Relaxed surfaces of Ba2Sc2O5 (Ima2)

Miller indices refer to the conventional cell with roughly a = 16.6 Å, b = 6.1 Å, c = 5.9 Å. A slab's termination, or an adsorbate's site, needn't be the most stable one. Unless it was free, the lattice is the bulk crystal's, which may come from another functional.

A (110) slab (16 Ba, 40 O and 16 Sc atoms), relaxed in r2SCAN with the first 34 atoms held:
72
Lattice="9.1935 0 0 -3.8317 11.235 0 0 0 27.1674" pbc="T T F"
O 4.627 3.79 10.019
O 2.711 9.408 10.019
Ba 6.715 5.464 10.189
Ba 4.799 11.082 10.189
Sc 5.419 2.054 10.529
Sc 3.504 7.672 10.529
O 7.364 2.46 10.552
O 5.448 8.078 10.552
O 1.128 1.984 10.887
O 0.158 4.789 10.852
O -0.788 7.602 10.887
O -1.758 10.406 10.852
O 4.099 1.347 11.834
Ba 2.635 4.073 11.791
O 2.184 6.964 11.834
Ba 0.719 9.69 11.791
Sc 1.994 0.7 12.334
Sc 0.078 6.317 12.334
O 7.209 5.543 12.834
O 5.293 11.16 12.834
Ba -0.575 2.978 12.877
Ba -2.491 8.595 12.877
O 1.894 2.246 13.781
O 0.949 5.059 13.816
O -0.022 7.863 13.781
O -0.967 10.676 13.816
O 3.944 4.429 14.116
Sc 5.732 5.296 14.139
O 2.028 10.047 14.116
Sc 3.816 10.914 14.139
Ba 4.539 1.587 14.479
Ba 2.623 7.204 14.479
O 7.214 1.537 14.649
O 5.298 7.155 14.649
O 4.855 4.733 7.045
O 3.276 10.235 7.003
Sc 5.011 11.06 6.983
Ba 5.122 7.363 7.186
Ba 6.602 2.892 7.296
O -0.281 1.44 7.977
O -3.003 10 8.015
O -1.034 4.347 8.281
O -1.99 7.218 8.257
Sc 1.81 10.229 8.434
Sc 3.579 4.572 8.484
O 1.901 3.583 8.57
O 0.039 9.467 8.591
Ba 0.464 6.467 8.662
Ba 2.575 0.909 8.881
O 5.275 0.924 8.864
O 3.288 6.508 8.905
Sc 0.077 3.208 9.475
Sc -1.787 8.784 9.462
Sc 2.008 3.803 15.197
Sc 0.02 9.465 15.202
O 6.57 4.5 15.776
Ba -0.499 6.131 15.785
O 4.651 10.111 15.795
Ba 1.586 0.581 16.002
O 0.218 3.259 16.077
O -1.751 8.684 16.097
Sc 7.538 2.788 16.187
Sc 5.528 8.37 16.232
O 3.125 2.663 16.403
O 0.225 11.029 16.394
O 2.233 5.503 16.661
O 1.368 8.266 16.69
Ba 2.38 10.831 17.339
Ba 4.628 4.02 17.54
O 6.454 2.121 17.646
Sc 2.468 7.071 17.684
O 4.329 7.544 17.664

A (110) slab with H2O added as an adsorbate (16 Ba, 2 H, 41 O and 16 Sc atoms), relaxed in r2SCAN with the first 21 atoms held:
75
Lattice="9.1935 0 0 -3.8317 11.235 0 0 0 27.1674" pbc="T T F"
O 6.454 2.121 7.022
Sc 2.468 7.071 6.983
O 4.329 7.544 7.003
Ba 4.628 4.02 7.128
Ba 2.38 10.831 7.329
O 2.233 5.503 8.006
O 1.368 8.266 7.978
O 3.125 2.663 8.265
O 0.225 11.029 8.274
Sc 5.528 8.37 8.436
Sc 7.538 2.788 8.48
O 0.218 3.259 8.591
O -1.751 8.684 8.571
Ba 1.586 0.581 8.665
O 6.57 4.5 8.891
Ba -0.499 6.131 8.883
O 4.651 10.111 8.872
Sc 2.008 3.803 9.471
Sc 0.02 9.465 9.465
O 7.214 1.537 10.018
O 5.298 7.155 10.018
Ba 4.53 1.57 10.313
Sc 5.704 5.293 10.482
Ba 2.633 7.219 10.45
Sc 3.827 10.903 10.471
O 2.064 10.017 10.614
O 3.955 4.428 10.668
O 1.888 2.22 10.9
O 0.987 5.118 10.874
O 0.009 7.819 10.892
O -0.977 10.651 10.866
O 7.238 5.538 11.737
O 5.319 11.113 11.745
Ba -0.596 2.976 11.768
Ba -2.521 8.552 11.78
Sc 1.925 0.655 12.302
Sc 0.034 6.289 12.376
Ba 2.588 4.02 12.942
Ba 0.652 9.65 12.917
O 3.995 1.28 13.03
O 2.114 6.972 13.033
O 1.025 1.896 13.748
O 0.081 4.74 13.787
O -0.867 7.578 13.772
O -1.896 10.391 13.803
O 7.231 2.327 13.975
O 5.266 8.046 14.032
Ba 4.665 11.037 14.231
Sc 5.335 2.009 14.309
Ba 6.578 5.438 14.359
Sc 3.374 7.69 14.396
O 4.57 3.764 14.83
O 2.593 9.496 14.838
Sc -0.06 3.11 15.175
Sc -1.979 8.758 15.19
Ba 2.411 0.881 15.767
O 5.164 0.945 16.025
Ba 0.335 6.358 15.965
O 3.237 6.51 16.005
O 1.76 3.622 16.064
O -0.174 9.516 16.078
O -1.217 4.277 16.294
Sc 3.485 4.542 16.334
O -2.112 7.138 16.35
Sc 1.565 10.24 16.327
O -0.417 1.375 16.523
O -3.265 9.863 16.516
Ba 6.553 2.895 17.55
Sc 4.932 11.041 17.643
Ba 5.184 7.24 17.708
O 4.753 4.656 17.8
O 2.985 10.155 17.927
H 2.807 10.138 18.871
O -3.794 11.183 19.539
H 0.602 0.239 20.252

A (110) slab with H2O added as an adsorbate (16 Ba, 2 H, 41 O and 16 Sc atoms), relaxed in r2SCAN with the first 21 atoms held:
75
Lattice="9.1935 0 0 -3.8317 11.235 0 0 0 27.1674" pbc="T T F"
O 6.454 2.121 7.022
Sc 2.468 7.071 6.983
O 4.329 7.544 7.003
Ba 4.628 4.02 7.128
Ba 2.38 10.831 7.329
O 2.233 5.503 8.006
O 1.368 8.266 7.978
O 3.125 2.663 8.265
O 0.225 11.029 8.274
Sc 5.528 8.37 8.436
Sc 7.538 2.788 8.48
O 0.218 3.259 8.591
O -1.751 8.684 8.571
Ba 1.586 0.581 8.665
O 6.57 4.5 8.891
Ba -0.499 6.131 8.883
O 4.651 10.111 8.872
Sc 2.008 3.803 9.471
Sc 0.02 9.465 9.465
O 7.214 1.537 10.018
O 5.298 7.155 10.018
Ba 4.527 1.57 10.312
Sc 5.701 5.291 10.482
Ba 2.63 7.223 10.463
Sc 3.832 10.904 10.476
O 2.07 10.015 10.631
O 3.947 4.436 10.664
O 1.882 2.216 10.902
O 0.985 5.13 10.876
O 0.005 7.825 10.89
O -0.981 10.645 10.865
O 7.237 5.541 11.733
Ba -2.508 8.573 11.706
Ba -0.595 2.977 11.767
O 5.324 11.089 11.754
Sc 1.934 0.662 12.337
Sc 0.018 6.295 12.38
Ba 2.571 4.022 12.935
Ba 0.65 9.661 12.931
O 3.975 1.277 12.978
O 2.083 7.004 13.058
O 1.013 1.894 13.746
O 0.078 4.753 13.784
O -0.897 7.592 13.774
O 7.164 2.344 13.923
O -1.85 10.378 13.852
O 5.237 8.028 13.969
Ba 4.587 11.099 14.225
Sc 5.279 2.006 14.283
Ba 6.588 5.351 14.355
Sc 3.33 7.702 14.426
O 4.536 3.775 14.782
O 2.519 9.472 14.924
Sc -2.267 8.669 15.023
Sc -0.026 3.114 15.197
Ba 2.365 0.852 15.925
O 5.129 0.954 15.998
Ba 0.29 6.385 15.972
O 3.233 6.503 16.013
O 1.77 3.604 16.077
O -1.218 4.27 16.293
Sc 3.489 4.53 16.322
O -2.143 7.175 16.345
O -0.404 1.397 16.426
O 5.829 9.818 16.368
Sc 1.782 10.348 16.545
O -0.088 9.469 16.599
H -0.724 9.321 17.307
Ba 6.563 2.792 17.533
Sc 5.024 11.072 17.608
Ba 5.154 7.196 17.744
O 4.777 4.629 17.766
O 3.136 10.542 17.917
O 1.263 0.141 18.78
H 1.548 0.595 19.571

A (110) slab (16 Ba, 40 O and 16 Sc atoms), relaxed in r2SCAN with the first 21 atoms held:
72
Lattice="9.1935 0 0 -3.8317 11.235 0 0 0 27.1674" pbc="T T F"
O 6.454 2.121 7.022
Sc 2.468 7.071 6.983
O 4.329 7.544 7.003
Ba 4.628 4.02 7.128
Ba 2.38 10.831 7.329
O 2.233 5.503 8.006
O 1.368 8.266 7.978
O 3.125 2.663 8.265
O 0.225 11.029 8.274
Sc 5.528 8.37 8.436
Sc 7.538 2.788 8.48
O 0.218 3.259 8.591
O -1.751 8.684 8.571
Ba 1.586 0.581 8.665
O 6.57 4.5 8.891
Ba -0.499 6.131 8.883
O 4.651 10.111 8.872
Sc 2.008 3.803 9.471
Sc 0.02 9.465 9.465
O 7.214 1.537 10.018
O 5.298 7.155 10.018
Ba 4.532 1.569 10.304
Ba 2.633 7.221 10.429
Sc 5.705 5.294 10.482
Sc 3.828 10.902 10.472
O 2.062 10.022 10.601
O 3.955 4.427 10.667
O 1.887 2.22 10.902
O 0.984 5.112 10.872
O 0.004 7.818 10.891
O -0.983 10.652 10.864
O 7.234 5.539 11.743
Ba -0.595 2.979 11.768
Ba -2.516 8.546 11.8
O 5.319 11.106 11.753
Sc 1.933 0.659 12.301
Sc 0.051 6.29 12.379
Ba 2.597 4.019 12.937
Ba 0.66 9.658 12.914
O 3.994 1.292 13.014
O 2.108 6.963 12.981
O 1.032 1.893 13.752
O 0.094 4.739 13.79
O -0.852 7.574 13.791
O -1.874 10.391 13.82
O 7.254 2.31 13.98
O 5.244 8.058 14.042
Ba 4.692 11.014 14.223
Sc 5.352 1.991 14.293
Sc 3.348 7.699 14.349
Ba 6.569 5.471 14.359
O 2.6 9.514 14.749
O 4.59 3.736 14.867
Sc -0.067 3.119 15.166
Sc -1.873 8.775 15.239
Ba 2.453 0.883 15.758
O 3.188 6.497 15.946
O 5.173 0.934 15.998
Ba 0.322 6.363 16.006
O 1.745 3.594 16.087
O -0.093 9.446 16.112
O -1.234 4.282 16.278
Sc 3.454 4.541 16.32
O -2.143 7.152 16.36
Sc 1.682 10.228 16.354
O -0.431 1.405 16.579
O -3.126 9.934 16.603
Ba 6.461 2.915 17.467
Ba 5.063 7.299 17.618
Sc 4.856 11.017 17.564
O 4.682 4.695 17.809
O 3.146 10.156 17.769

A (110) slab with NH3 added as an adsorbate (16 Ba, 3 H, 1 N, 40 O and 16 Sc atoms), relaxed in r2SCAN with the first 21 atoms held:
76
Lattice="9.1935 0 0 -3.8317 11.235 0 0 0 27.1674" pbc="T T F"
O 4.855 4.733 7.045
O 3.276 10.235 7.003
Sc 5.011 11.06 6.983
Ba 5.122 7.363 7.186
Ba 6.602 2.892 7.296
O -0.281 1.44 7.977
O -3.003 10 8.015
O -1.034 4.347 8.281
O -1.99 7.218 8.257
Sc 1.81 10.229 8.434
Sc 3.579 4.572 8.484
O 1.901 3.583 8.57
O 0.039 9.467 8.591
Ba 0.464 6.467 8.662
Ba 2.575 0.909 8.881
O 5.275 0.924 8.864
O 3.288 6.508 8.905
Sc 0.077 3.208 9.475
Sc -1.787 8.784 9.462
O 4.627 3.79 10.019
O 2.711 9.408 10.019
Ba 6.717 5.478 10.307
Ba 4.799 11.064 10.426
Sc 5.438 2.047 10.497
Sc 3.503 7.677 10.461
O 5.434 8.072 10.606
O 7.362 2.41 10.658
O 1.118 1.916 10.911
O 0.168 4.776 10.872
O -0.751 7.596 10.886
O -1.79 10.425 10.862
O 4.095 1.298 11.752
Ba 2.664 4.043 11.783
O 2.186 6.945 11.753
Ba 0.762 9.699 11.796
Sc 0.16 6.325 12.291
Sc 2.036 0.687 12.385
Ba -0.521 2.973 12.947
Ba -2.416 8.58 12.908
O -1.896 5.593 13.018
O -3.799 11.164 12.98
O 1.968 2.255 13.772
O 1.051 5.121 13.78
O 0.098 7.856 13.774
O -0.896 10.66 13.828
O 4.066 4.513 13.981
O 2.266 10.032 14.03
Ba 2.744 7.28 14.227
Sc 5.777 5.386 14.3
Sc 3.987 10.907 14.349
Ba 4.67 1.6 14.371
O 5.33 7.281 14.761
O 7.295 1.507 14.905
Sc 2.141 3.875 15.18
Sc 0.139 9.446 15.247
Ba -0.37 6.138 15.717
O 6.609 4.524 15.91
Ba 1.74 0.626 16.006
O 4.801 10.17 16.034
O 0.329 3.371 16.094
O -1.592 8.687 16.177
O 3.294 2.715 16.33
Sc 7.65 2.853 16.341
O 0.386 11.083 16.337
Sc 5.658 8.4 16.381
O 2.425 5.539 16.524
O 1.527 8.338 16.572
Ba 2.483 10.929 17.423
Ba 4.705 4.04 17.647
Sc 2.623 7.112 17.569
O 4.512 7.52 17.799
O 6.619 2.212 17.853
H 0.756 5.664 19.084
H 0.281 7.229 19.072
N 1.059 6.612 19.296
H 1.198 6.662 20.297

A (110) slab with NH3 added as an adsorbate (16 Ba, 3 H, 1 N, 40 O and 16 Sc atoms), relaxed in r2SCAN with the first 21 atoms held:
76
Lattice="9.1935 0 0 -3.8317 11.235 0 0 0 27.1674" pbc="T T F"
O 6.454 2.121 7.022
Sc 2.468 7.071 6.983
O 4.329 7.544 7.003
Ba 4.628 4.02 7.128
Ba 2.38 10.831 7.329
O 2.233 5.503 8.006
O 1.368 8.266 7.978
O 3.125 2.663 8.265
O 0.225 11.029 8.274
Sc 5.528 8.37 8.436
Sc 7.538 2.788 8.48
O 0.218 3.259 8.591
O -1.751 8.684 8.571
Ba 1.586 0.581 8.665
O 6.57 4.5 8.891
Ba -0.499 6.131 8.883
O 4.651 10.111 8.872
Sc 2.008 3.803 9.471
Sc 0.02 9.465 9.465
O 7.214 1.537 10.018
O 5.298 7.155 10.018
Ba 4.533 1.568 10.303
Ba 2.632 7.222 10.423
Sc 5.707 5.295 10.485
Sc 3.829 10.903 10.472
O 2.062 10.022 10.599
O 3.957 4.427 10.67
O 1.89 2.222 10.9
O 0.983 5.11 10.873
O 0 7.816 10.892
O -0.982 10.653 10.861
O 5.322 11.111 11.748
Ba -0.596 2.983 11.77
O 7.231 5.535 11.753
Ba -2.516 8.541 11.809
Sc 1.926 0.657 12.292
Sc 0.055 6.291 12.389
Ba 2.603 4.02 12.927
Ba 0.661 9.657 12.915
O 3.987 1.292 13.013
O 2.102 6.963 12.963
O 1.038 1.903 13.751
O 0.119 4.744 13.81
O -0.851 7.571 13.8
O -1.87 10.382 13.808
O 7.234 2.348 13.953
O 5.23 8.03 14.038
Ba 4.686 11.006 14.23
Sc 5.348 1.991 14.288
Sc 3.334 7.682 14.341
Ba 6.559 5.469 14.364
O 2.6 9.496 14.752
O 4.572 3.717 14.91
Sc -0.072 3.106 15.178
Sc -1.87 8.785 15.255
Ba 2.475 0.863 15.72
O 3.146 6.476 15.934
O 5.183 0.914 15.982
Ba 0.298 6.374 16.024
O -0.081 9.438 16.127
O 1.725 3.519 16.205
O -1.236 4.286 16.291
Sc 3.418 4.528 16.351
O -2.166 7.163 16.367
Sc 1.707 10.217 16.368
O 8.681 1.403 16.479
O -3.116 9.971 16.577
Ba 6.421 2.922 17.436
Ba 5.013 7.354 17.586
Sc 4.882 11.073 17.575
O 4.643 4.705 17.833
O 3.174 10.156 17.779
H 0.906 1.931 18.464
N 0.799 1.157 19.127
H 1.73 0.83 19.365
H 0.418 1.553 19.979

A (110) slab with NH3 added as an adsorbate (16 Ba, 3 H, 1 N, 40 O and 16 Sc atoms), relaxed in r2SCAN with the first 21 atoms held:
76
Lattice="9.1935 0 0 -3.8317 11.235 0 0 0 27.1674" pbc="T T F"
O 4.855 4.733 7.045
O 3.276 10.235 7.003
Sc 5.011 11.06 6.983
Ba 5.122 7.363 7.186
Ba 6.602 2.892 7.296
O -0.281 1.44 7.977
O -3.003 10 8.015
O -1.034 4.347 8.281
O -1.99 7.218 8.257
Sc 1.81 10.229 8.434
Sc 3.579 4.572 8.484
O 1.901 3.583 8.57
O 0.039 9.467 8.591
Ba 0.464 6.467 8.662
Ba 2.575 0.909 8.881
O 5.275 0.924 8.864
O 3.288 6.508 8.905
Sc 0.077 3.208 9.475
Sc -1.787 8.784 9.462
O 4.627 3.79 10.019
O 2.711 9.408 10.019
Ba 6.721 5.471 10.318
Ba 4.797 11.071 10.399
Sc 5.437 2.046 10.501
Sc 3.505 7.675 10.464
O 7.363 2.415 10.641
O 5.436 8.073 10.592
O 1.122 1.915 10.904
O 0.167 4.789 10.868
O -0.749 7.609 10.898
O -1.783 10.427 10.859
O 4.104 1.28 11.763
Ba 2.664 4.054 11.782
O 2.2 6.964 11.779
Ba 0.757 9.688 11.78
Sc 0.157 6.322 12.317
Sc 2.02 0.703 12.374
Ba -0.522 2.983 12.948
Ba -2.447 8.565 12.878
O 5.345 11.144 12.937
O -1.901 5.596 13.043
O 1.973 2.252 13.763
O 1.042 5.115 13.759
O 0.107 7.857 13.81
O -0.927 10.66 13.819
O 4.07 4.52 13.954
O 2.199 9.97 14.217
Sc 5.772 5.378 14.343
Ba 2.75 7.246 14.271
Sc 3.95 10.926 14.329
Ba 4.647 1.648 14.411
O 7.269 1.541 14.809
O 5.347 7.297 14.751
Sc 0.08 9.532 15.136
Sc 2.132 3.903 15.184
Ba -0.396 6.106 15.768
O 0.311 3.337 16.043
O 6.577 4.496 15.957
O 4.857 10.263 15.971
Ba 1.73 0.685 16.081
O -1.559 8.698 16.22
O 3.269 2.741 16.346
Sc 7.629 2.815 16.32
Sc 5.654 8.469 16.34
O 2.363 5.644 16.372
O 0.389 11.054 16.361
O 1.171 8.207 17.176
H 0.273 8.483 17.423
Ba 2.531 10.813 17.462
O 4.327 7.804 17.668
O 6.65 2.061 17.809
Sc 2.651 6.873 17.817
Ba 4.7 3.87 17.85
N 2.8 5.575 19.482
H 2.052 4.91 19.654
H 3.111 5.883 20.398

A (110) slab with NH3 added as an adsorbate (16 Ba, 3 H, 1 N, 40 O and 16 Sc atoms), relaxed in r2SCAN with the first 21 atoms held:
76
Lattice="9.1935 0 0 -3.8317 11.235 0 0 0 27.1674" pbc="T T F"
O 4.855 4.733 7.045
O 3.276 10.235 7.003
Sc 5.011 11.06 6.983
Ba 5.122 7.363 7.186
Ba 6.602 2.892 7.296
O -0.281 1.44 7.977
O -3.003 10 8.015
O -1.034 4.347 8.281
O -1.99 7.218 8.257
Sc 1.81 10.229 8.434
Sc 3.579 4.572 8.484
O 1.901 3.583 8.57
O 0.039 9.467 8.591
Ba 0.464 6.467 8.662
Ba 2.575 0.909 8.881
O 5.275 0.924 8.864
O 3.288 6.508 8.905
Sc 0.077 3.208 9.475
Sc -1.787 8.784 9.462
O 4.627 3.79 10.019
O 2.711 9.408 10.019
Ba 6.722 5.469 10.316
Ba 4.796 11.069 10.395
Sc 5.438 2.046 10.501
Sc 3.504 7.674 10.465
O 7.364 2.417 10.635
O 5.436 8.073 10.591
O 1.124 1.914 10.902
O 0.169 4.79 10.868
O -0.75 7.607 10.9
O -1.781 10.424 10.858
O 4.108 1.275 11.762
Ba 2.666 4.054 11.785
O 2.2 6.965 11.782
Ba 0.757 9.684 11.78
Sc 0.158 6.319 12.319
Sc 2.019 0.703 12.371
Ba -0.518 2.984 12.946
Ba -2.449 8.561 12.874
O 5.346 11.141 12.928
O -1.901 5.588 13.043
O 1.978 2.25 13.758
O 1.044 5.115 13.763
O 0.104 7.851 13.814
O -0.932 10.658 13.819
O 4.072 4.517 13.956
O 2.203 9.968 14.216
Sc 5.776 5.372 14.346
Ba 2.75 7.244 14.281
Sc 3.952 10.928 14.318
Ba 4.648 1.635 14.41
O 7.271 1.546 14.785
O 5.348 7.292 14.752
Sc 0.068 9.525 15.132
Sc 2.138 3.897 15.184
Ba -0.389 6.098 15.776
O 0.312 3.328 16.033
O 6.58 4.49 15.964
O 4.862 10.267 15.958
Ba 1.734 0.678 16.085
O -1.561 8.701 16.218
O 3.268 2.729 16.341
Sc 7.63 2.805 16.309
Sc 5.655 8.473 16.333
O 2.374 5.632 16.386
O 0.392 11.037 16.365
O 1.17 8.19 17.21
H 0.28 8.49 17.453
Ba 2.541 10.782 17.453
O 4.315 7.83 17.657
O 6.657 2.042 17.796
Ba 4.706 3.849 17.846
Sc 2.663 6.865 17.828
N 2.866 5.589 19.507
H 2.128 4.939 19.763
H 3.257 5.915 20.385
